Relaxed structures: P63/mmc Mg(0001) on Fm-3m BaS(100)

12 cells of Mg(0001) on 5 of BaS(100), with [11-20] along [001]; the film is strained by +1.7% and −2.2% in the plane and +0.2% along its normal. The learned potential PET-MAD placed the film on the substrate, for up to three pairs of terminations. DFT then relaxed up to 6 Å on each side of the interface, with the rest of the substrate held and the rest of the film rigid, and the same atoms of each slab alone.

The interface (Ba30Mg60S30), relaxed in r2SCAN+rVV10:
120
Lattice="4.517 4.517 0 -13.551 9.034 0 0 0 43.2" pbc="T T F"
S 0.002 0.002 6.74
Ba -2.255 2.259 6.734
S -4.515 4.519 6.74
S 0.002 4.519 6.74
Ba -6.772 6.776 6.734
Ba -2.255 6.776 6.734
S -9.032 9.036 6.74
S -4.515 9.036 6.74
Ba -11.289 11.293 6.734
Ba -6.772 11.293 6.734
Ba 0.004 0.004 9.874
S -2.257 2.264 9.866
S 2.26 2.264 9.866
Ba -4.513 4.521 9.874
Ba 0.004 4.521 9.874
S -6.774 6.781 9.866
S -2.257 6.781 9.866
Ba -9.03 9.038 9.874
Ba -4.513 9.038 9.874
S -6.774 11.298 9.866
S 0 0 13.083
Ba -2.259 2.259 13.083
Ba 2.259 2.259 13.083
S -4.517 4.517 13.083
S 0 4.517 13.083
Ba -6.776 6.776 13.083
Ba -2.259 6.776 13.083
S -9.034 9.034 13.083
S -4.517 9.034 13.083
Ba -6.776 11.293 13.083
Ba 0 0 16.277
S -2.259 2.259 16.277
S 2.259 2.259 16.277
Ba -4.517 4.517 16.277
Ba 0 4.517 16.277
S -6.776 6.776 16.277
S -2.259 6.776 16.277
Ba -9.034 9.034 16.277
Ba -4.517 9.034 16.277
S -6.776 11.293 16.277
Ba 2.264 2.278 19.447
S -13.537 9.045 19.442
S -9.059 9.006 19.439
Ba -6.793 11.258 19.449
Ba -2.296 2.236 19.486
S -4.523 4.509 19.501
S -0.021 4.477 19.474
Ba -6.75 6.78 19.488
Ba -2.265 6.768 19.468
S -4.509 9.058 19.479
S -2.268 6.76 22.543
Ba -9.136 8.97 22.56
Ba -13.474 9.071 22.569
S -6.88 11.198 22.608
S -11.216 11.355 22.602
S -2.304 2.103 22.687
Ba -4.523 4.499 22.727
Ba -0.108 4.46 22.651
S -6.756 6.899 22.694
Ba -4.43 9.056 22.663
Mg -7.386 10.983 25.168
Mg -10.737 11.557 25.161
Mg 2.258 5.852 25.256
Mg -6.829 7.638 25.258
Mg -0.744 6.377 26.08
Mg -3.821 7.095 26.106
Mg 0.025 3.395 26.207
Mg -6.051 4.823 26.238
Mg -9.722 8.705 26.161
Mg -12.933 9.312 26.169
Mg -4.62 10.076 26.22
Mg -3.002 4.145 26.252
Mg 1.773 3.926 28.623
Mg -8.029 9.19 28.647
Mg -11.093 9.963 28.638
Mg -0.555 1.638 28.696
Mg -3.545 2.374 28.696
Mg -7.332 6.202 28.665
Mg -10.363 6.943 28.669
Mg -2.066 7.649 28.723
Mg -5.07 8.402 28.734
Mg -8.832 12.139 28.656
Mg -1.265 4.652 28.762
Mg -4.315 5.392 28.778
Mg 0.005 3.352 31.303
Mg -3.006 4.105 31.303
Mg -6.018 4.858 31.303
Mg 2.264 5.611 31.303
Mg -0.748 6.364 31.303
Mg -3.759 7.117 31.303
Mg -6.771 7.869 31.303
Mg -9.782 8.622 31.303
Mg -12.793 9.375 31.303
Mg -4.512 10.128 31.303
Mg -7.523 10.881 31.303
Mg -10.535 11.633 31.303
Mg -0.533 1.634 33.902
Mg -3.545 2.387 33.902
Mg 1.725 3.893 33.902
Mg -1.286 4.645 33.902
Mg -4.298 5.398 33.902
Mg -7.309 6.151 33.902
Mg -10.32 6.904 33.902
Mg -2.039 7.657 33.902
Mg -5.05 8.41 33.902
Mg -8.062 9.162 33.902
Mg -11.073 9.915 33.902
Mg -8.815 12.174 33.902
Mg 0.008 3.351 36.521
Mg -3.004 4.104 36.521
Mg -6.015 4.857 36.521
Mg 2.266 5.61 36.521
Mg -0.745 6.363 36.521
Mg -3.757 7.116 36.521
Mg -6.768 7.869 36.521
Mg -9.779 8.621 36.521
Mg -12.791 9.374 36.521
Mg -4.509 10.127 36.521
Mg -7.521 10.88 36.521
Mg -10.532 11.633 36.521

The strained slab of P63/mmc Mg(0001) alone (Mg60), relaxed in r2SCAN+rVV10:
60
Lattice="4.517 4.517 0 -13.551 9.034 0 0 0 24" pbc="T T F"
Mg 0.005 3.334 6.791
Mg -3.006 4.088 6.791
Mg -6.017 4.84 6.793
Mg 2.263 5.592 6.793
Mg -0.749 6.346 6.79
Mg -3.759 7.099 6.79
Mg -6.769 7.854 6.796
Mg -9.783 8.606 6.79
Mg -12.794 9.356 6.792
Mg -4.511 10.111 6.792
Mg -7.524 10.862 6.792
Mg -10.538 11.613 6.781
Mg -0.553 1.635 9.407
Mg -3.564 2.388 9.407
Mg 1.707 3.894 9.406
Mg -1.305 4.646 9.409
Mg -4.316 5.399 9.409
Mg -7.328 6.153 9.407
Mg -10.34 6.905 9.407
Mg -2.058 7.658 9.408
Mg -5.07 8.41 9.407
Mg -8.08 9.164 9.406
Mg -11.092 9.917 9.408
Mg -8.833 12.174 9.409
Mg -0.001 3.337 12.002
Mg -3.012 4.089 12.002
Mg -6.023 4.842 12.002
Mg 2.258 5.595 12.002
Mg -0.753 6.348 12.002
Mg -3.765 7.101 12.002
Mg -6.776 7.854 12.002
Mg -9.787 8.606 12.002
Mg -12.799 9.359 12.002
Mg -4.518 10.112 12.002
Mg -7.529 10.865 12.002
Mg -10.54 11.618 12.002
Mg -0.539 1.618 14.6
Mg -3.55 2.371 14.6
Mg 1.72 3.877 14.6
Mg -1.292 4.63 14.6
Mg -4.303 5.382 14.6
Mg -7.314 6.135 14.6
Mg -10.326 6.888 14.6
Mg -2.045 7.641 14.6
Mg -5.056 8.394 14.6
Mg -8.067 9.146 14.6
Mg -11.079 9.899 14.6
Mg -8.82 12.158 14.6
Mg 0.002 3.336 17.219
Mg -3.009 4.088 17.219
Mg -6.021 4.841 17.219
Mg 2.261 5.594 17.219
Mg -0.751 6.347 17.219
Mg -3.762 7.1 17.219
Mg -6.773 7.853 17.219
Mg -9.785 8.605 17.219
Mg -12.796 9.358 17.219
Mg -4.515 10.111 17.219
Mg -7.526 10.864 17.219
Mg -10.538 11.617 17.219
